Relaxed point defects in CdAlSbSe (R3m)

Each is one defect in a periodic cell, named by the atoms that it adds and removes. Nearby atoms may have rearranged, and its site needn't be the most stable one. Unless it was free, the lattice is the bulk crystal's, which may come from another functional.

Fe in place of one Cd atom (Al12Cd11FeSb12Se12, charge -2, atomic moments summing to 2.3 μB), loosely relaxed in r2SCAN:
48
Lattice="-8.6993 2.5113 -7.0821 -2.1748 -8.7895 -7.0821 -10.8742 1.2556 7.0821" pbc="T T T"
Fe -10.862 -6.269 -14.003
Al -10.879 -3.783 -10.786
Sb -13.051 -5.026 -9.871
Sb -8.705 -5.024 -9.86
Cd -17.451 -5.064 -7.054
Cd -13.055 -5.019 -7.079
Cd -8.719 -5.032 -7.068
Cd -10.86 -1.176 -7.09
Se -15.224 -6.281 -6.053
Se -6.527 -6.284 -6.09
Se -17.414 -2.519 -6.077
Se -13.036 -2.491 -6.09
Se -8.706 -2.509 -6.091
Se -10.709 1.351 -6.143
Se -10.903 -6.295 -6.043
Al -6.536 -6.29 -3.668
Al -17.402 -2.511 -3.651
Al -13.056 -2.518 -3.663
Al -8.714 -2.516 -3.669
Al -4.346 -2.509 -3.672
Al -15.233 1.254 -3.661
Al -10.862 1.263 -3.723
Al -6.54 1.261 -3.704
Al -15.166 -6.321 -3.615
Al -10.947 -6.32 -3.602
Sb -8.708 -7.533 -2.774
Sb -15.224 -3.776 -2.781
Sb -10.879 -3.773 -2.776
Sb -6.527 -3.769 -2.801
Sb -2.172 -3.777 -2.811
Sb -17.407 0.007 -2.78
Sb -13.034 0.008 -2.817
Sb -8.703 0 -2.791
Sb -4.357 0.008 -2.811
Cd -15.167 -3.796 0.022
Cd -10.937 -3.79 0.027
Cd -6.538 -3.773 -0.003
Cd -13.029 0.011 -0.012
Cd -8.7 -0.007 0.002
Cd -4.273 -0.027 -0.007
Cd -17.394 0.069 0.022
Se -13.048 -5.198 0.958
Se -15.22 -1.252 0.986
Se -10.876 -1.254 1.031
Se -6.501 -1.253 0.993
Se -17.553 2.603 0.959
Al -10.882 -1.18 3.468
Sb -10.883 1.255 4.56

Fe in place of one Cd atom (Al12Cd11FeSb12Se12, charge -1, atomic moments summing to 2.8 μB), relaxed in r2SCAN:
48
Lattice="-8.6993 2.5113 -7.0821 -2.1748 -8.7895 -7.0821 -10.8742 1.2556 7.0821" pbc="T T T"
Fe -10.882 -6.279 -14.014
Al -10.877 -3.778 -10.779
Sb -13.049 -5.027 -9.872
Sb -8.704 -5.024 -9.863
Cd -17.454 -5.053 -7.062
Cd -13.052 -5.023 -7.09
Cd -8.712 -5.03 -7.079
Cd -10.858 -1.184 -7.102
Se -15.228 -6.28 -6.057
Se -6.524 -6.283 -6.084
Se -17.403 -2.514 -6.074
Se -13.035 -2.498 -6.083
Se -8.704 -2.509 -6.085
Se -10.742 1.333 -6.132
Se -10.897 -6.29 -6.041
Al -6.534 -6.287 -3.656
Al -13.053 -2.516 -3.65
Al -8.71 -2.515 -3.657
Al -4.345 -2.508 -3.666
Al -15.231 1.256 -3.651
Al -10.868 1.258 -3.709
Al -6.536 1.259 -3.699
Al -15.164 -6.325 -3.615
Al -10.946 -6.317 -3.595
Al -17.398 -2.509 -3.643
Sb -8.707 -7.532 -2.773
Sb -15.223 -3.779 -2.784
Sb -10.876 -3.772 -2.772
Sb -6.524 -3.767 -2.791
Sb -2.169 -3.774 -2.81
Sb -17.41 0.01 -2.785
Sb -13.038 0.008 -2.804
Sb -8.702 0.002 -2.79
Sb -4.356 0.008 -2.809
Cd -15.168 -3.797 0.003
Cd -10.929 -3.801 0.021
Cd -6.525 -3.766 -0.008
Cd -13.029 0.012 -0.018
Cd -8.704 0 -0.009
Cd -4.282 -0.022 -0.02
Cd -17.4 0.067 0.001
Se -13.054 -5.181 0.962
Se -15.224 -1.254 0.986
Se -10.879 -1.258 1.023
Se -6.508 -1.247 0.998
Se -17.54 2.59 0.96
Al -10.884 -1.178 3.465
Sb -10.881 1.252 4.551

Fe in place of one Cd atom (Al12Cd11FeSb12Se12, charge +1, atomic moments summing to 4.3 μB), relaxed in r2SCAN:
48
Lattice="-8.6993 2.5113 -7.0821 -2.1748 -8.7895 -7.0821 -10.8742 1.2556 7.0821" pbc="T T T"
Fe -10.881 -6.282 -14.026
Al -10.878 -3.814 -10.747
Sb -13.064 -5.018 -9.864
Sb -8.704 -5.024 -9.84
Cd -17.382 -5.009 -7.075
Cd -13.054 -5.013 -7.08
Cd -8.745 -5.049 -7.051
Cd -4.36 -5.03 -7.093
Cd -10.856 -1.27 -7.132
Cd -6.537 -1.257 -7.094
Se -10.743 1.331 -6.161
Se -6.536 -6.282 -6.081
Se -17.404 -2.512 -6.059
Se -13.037 -2.489 -6.09
Se -8.708 -2.52 -6.082
Se -15.215 -6.287 -6.034
Se -10.929 -6.308 -6.012
Al -6.537 -6.274 -3.656
Al -13.043 -2.497 -3.664
Al -8.702 -2.527 -3.657
Al -4.362 -2.519 -3.683
Al -15.209 1.255 -3.663
Al -10.833 1.278 -3.684
Al -6.567 1.276 -3.663
Al -15.222 -6.267 -3.601
Al -10.877 -6.279 -3.58
Al -17.404 -2.513 -3.633
Sb -8.694 -7.546 -2.766
Sb -10.885 -3.756 -2.767
Sb -6.527 -3.769 -2.786
Sb -2.187 -3.786 -2.834
Sb -15.213 -3.745 -2.778
Sb -17.377 0.001 -2.779
Sb -13.014 0.02 -2.821
Sb -8.701 -0.018 -2.782
Sb -4.372 -0.002 -2.834
Cd -10.858 -3.758 0.006
Cd -6.526 -3.764 -0.009
Cd -13.021 0.018 -0.031
Cd -8.698 -0.007 0.002
Cd -4.354 0.023 -0.05
Se -13.044 -5.208 0.943
Se -17.557 2.61 0.944
Se -6.502 -1.251 0.993
Se -15.216 -1.249 0.976
Se -10.88 -1.242 1.048
Al -10.865 -1.256 3.48
Sb -10.89 1.25 4.52

Fe in place of one Cd atom (Al12Cd11FeSb12Se12, charge +1, atomic moments summing to 4.4 μB), loosely relaxed in HSE06:
48
Lattice="-8.6993 2.5113 -7.0821 -2.1748 -8.7895 -7.0821 -10.8742 1.2556 7.0821" pbc="T T T"
Fe -10.879 -6.28 -14.019
Al -10.88 -3.816 -10.742
Sb -13.058 -5.022 -9.855
Sb -8.706 -5.026 -9.831
Cd -17.374 -5.005 -7.073
Cd -13.05 -5.013 -7.074
Cd -4.371 -5.023 -7.095
Cd -10.854 -1.281 -7.133
Cd -6.537 -1.27 -7.096
Cd -8.746 -5.049 -7.045
Se -10.751 1.327 -6.171
Se -6.537 -6.28 -6.084
Se -17.401 -2.511 -6.063
Se -13.036 -2.491 -6.098
Se -8.707 -2.52 -6.084
Se -15.213 -6.288 -6.038
Se -10.929 -6.309 -6.007
Al -6.532 -6.277 -3.655
Al -13.043 -2.498 -3.669
Al -8.702 -2.52 -3.655
Al -4.361 -2.518 -3.685
Al -15.209 1.255 -3.668
Al -10.836 1.276 -3.68
Al -6.572 1.276 -3.66
Al -15.241 -6.268 -3.602
Al -10.86 -6.27 -3.568
Al -17.406 -2.514 -3.634
Sb -8.684 -7.549 -2.757
Sb -6.523 -3.767 -2.784
Sb -2.192 -3.793 -2.822
Sb -15.212 -3.747 -2.777
Sb -10.88 -3.746 -2.759
Sb -17.376 0.001 -2.777
Sb -13.018 0.019 -2.811
Sb -8.703 -0.01 -2.772
Sb -4.382 0 -2.824
Cd -4.362 0.031 -0.051
Cd -10.85 -3.753 0.009
Cd -6.522 -3.762 -0.01
Cd -13.021 0.018 -0.026
Cd -8.695 -0.004 0.008
Se -13.052 -5.189 0.937
Se -17.545 2.594 0.936
Se -6.503 -1.252 0.985
Se -15.216 -1.25 0.97
Se -10.88 -1.24 1.043
Al -10.875 -1.275 3.48
Sb -10.884 1.25 4.459

Fe in place of one Cd atom (Al12Cd11FeSb12Se12, atomic moments summing to 3.7 μB), relaxed in HSE06:
48
Lattice="-8.6993 2.5113 -7.0821 -2.1748 -8.7895 -7.0821 -10.8742 1.2556 7.0821" pbc="T T T"
Fe -10.883 -6.282 -14.026
Al -10.878 -3.789 -10.747
Sb -13.052 -5.025 -9.867
Sb -8.703 -5.024 -9.852
Cd -17.406 -5.02 -7.075
Cd -13.048 -5.023 -7.083
Cd -8.717 -5.032 -7.065
Cd -10.858 -1.243 -7.115
Se -15.227 -6.281 -6.058
Se -6.525 -6.281 -6.079
Se -17.398 -2.509 -6.067
Se -13.037 -2.501 -6.085
Se -8.702 -2.509 -6.078
Se -10.795 1.303 -6.128
Se -10.896 -6.289 -6.039
Al -13.049 -2.513 -3.652
Al -4.356 -2.514 -3.665
Al -15.226 1.257 -3.651
Al -10.864 1.262 -3.678
Al -6.546 1.265 -3.665
Al -15.199 -6.301 -3.619
Al -10.918 -6.304 -3.596
Al -6.533 -6.284 -3.647
Al -17.402 -2.513 -3.634
Al -8.709 -2.516 -3.647
Sb -8.705 -7.535 -2.776
Sb -15.22 -3.772 -2.788
Sb -10.878 -3.771 -2.777
Sb -6.525 -3.768 -2.792
Sb -2.178 -3.778 -2.815
Sb -17.401 0.006 -2.789
Sb -13.037 0.007 -2.809
Sb -8.702 -0.001 -2.786
Sb -4.361 0.004 -2.815
Cd -15.207 -3.779 -0.01
Cd -10.878 -3.773 0.006
Cd -6.518 -3.761 -0.009
Cd -17.402 0.025 -0.01
Cd -13.029 0.013 -0.02
Cd -8.701 0.004 -0.001
Cd -4.333 0.009 -0.034
Se -13.045 -5.129 0.973
Se -15.224 -1.253 0.986
Se -10.879 -1.256 1.023
Se -6.511 -1.248 0.998
Se -17.49 2.571 0.973
Al -10.881 -1.222 3.463
Sb -10.887 1.248 4.465

Fe in place of one Cd atom (Al12Cd11FeSb12Se12, charge -1, atomic moments summing to 2.8 μB), relaxed in HSE06:
48
Lattice="-8.6993 2.5113 -7.0821 -2.1748 -8.7895 -7.0821 -10.8742 1.2556 7.0821" pbc="T T T"
Fe -10.879 -6.279 -14.024
Al -10.877 -3.769 -10.777
Sb -13.045 -5.026 -9.877
Sb -8.706 -5.026 -9.871
Cd -17.45 -5.049 -7.066
Cd -13.051 -5.024 -7.091
Cd -8.704 -5.025 -7.084
Cd -10.86 -1.187 -7.094
Se -15.23 -6.276 -6.066
Se -10.887 -6.284 -6.056
Se -6.524 -6.282 -6.083
Se -17.404 -2.513 -6.075
Se -13.039 -2.503 -6.083
Se -8.703 -2.508 -6.083
Se -10.778 1.313 -6.115
Al -6.534 -6.288 -3.651
Al -8.713 -2.515 -3.651
Al -4.344 -2.508 -3.658
Al -10.876 1.255 -3.698
Al -6.528 1.254 -3.695
Al -15.162 -6.326 -3.621
Al -10.947 -6.32 -3.607
Al -17.4 -2.511 -3.64
Al -13.055 -2.521 -3.646
Al -15.236 1.256 -3.646
Sb -8.713 -7.529 -2.778
Sb -15.224 -3.786 -2.786
Sb -10.878 -3.78 -2.778
Sb -6.524 -3.767 -2.794
Sb -2.166 -3.77 -2.802
Sb -17.415 0.009 -2.786
Sb -13.045 0.003 -2.797
Sb -8.7 0.005 -2.795
Sb -4.348 0.009 -2.801
Cd -15.169 -3.795 0.003
Cd -10.925 -3.796 0.017
Cd -6.525 -3.765 -0.007
Cd -13.034 0.01 -0.009
Cd -8.703 0.002 -0.01
Cd -4.285 -0.02 -0.012
Cd -17.398 0.066 0.003
Se -13.051 -5.139 0.97
Se -15.228 -1.256 0.991
Se -10.877 -1.26 1.015
Se -6.514 -1.248 0.999
Se -17.501 2.571 0.97
Al -10.885 -1.179 3.46
Sb -10.877 1.253 4.52

Fe in place of one Cd atom (Al12Cd11FeSb12Se12, charge +2, atomic moments summing to 3.8 μB), loosely relaxed in HSE06:
48
Lattice="-8.6993 2.5113 -7.0821 -2.1748 -8.7895 -7.0821 -10.8742 1.2556 7.0821" pbc="T T T"
Fe -10.889 -6.286 -14.03
Al -10.86 -3.812 -10.748
Sb -13.063 -5.02 -9.85
Sb -8.701 -5.022 -9.828
Cd -17.386 -5.011 -7.062
Cd -13.064 -5.019 -7.069
Cd -4.381 -5.032 -7.088
Cd -10.863 -1.288 -7.127
Cd -6.549 -1.275 -7.087
Cd -8.756 -5.056 -7.041
Se -10.758 1.322 -6.168
Se -6.551 -6.287 -6.086
Se -17.414 -2.517 -6.066
Se -13.047 -2.497 -6.1
Se -8.719 -2.53 -6.086
Se -15.224 -6.297 -6.034
Se -10.943 -6.316 -6.012
Al -6.51 -6.262 -3.668
Al -13.021 -2.485 -3.68
Al -8.678 -2.509 -3.668
Al -4.341 -2.509 -3.7
Al -15.187 1.267 -3.679
Al -10.812 1.29 -3.685
Al -6.555 1.289 -3.666
Al -15.226 -6.249 -3.608
Al -10.822 -6.247 -3.589
Al -17.385 -2.501 -3.646
Sb -6.527 -3.768 -2.772
Sb -2.195 -3.799 -2.824
Sb -15.211 -3.738 -2.766
Sb -10.879 -3.741 -2.75
Sb -17.371 0.001 -2.766
Sb -13.015 0.02 -2.812
Sb -8.703 -0.014 -2.768
Sb -4.387 -0.004 -2.824
Sb -8.681 -7.548 -2.75
Cd -10.863 -3.76 0.019
Cd -6.535 -3.77 0.004
Cd -13.032 0.012 -0.023
Cd -8.707 -0.012 0.013
Cd -4.372 0.024 -0.045
Se -13.063 -5.201 0.942
Se -17.56 2.59 0.942
Se -15.227 -1.257 0.966
Se -6.513 -1.257 0.983
Se -10.893 -1.244 1.047
Al -10.851 -1.268 3.474
Sb -10.881 1.255 4.456
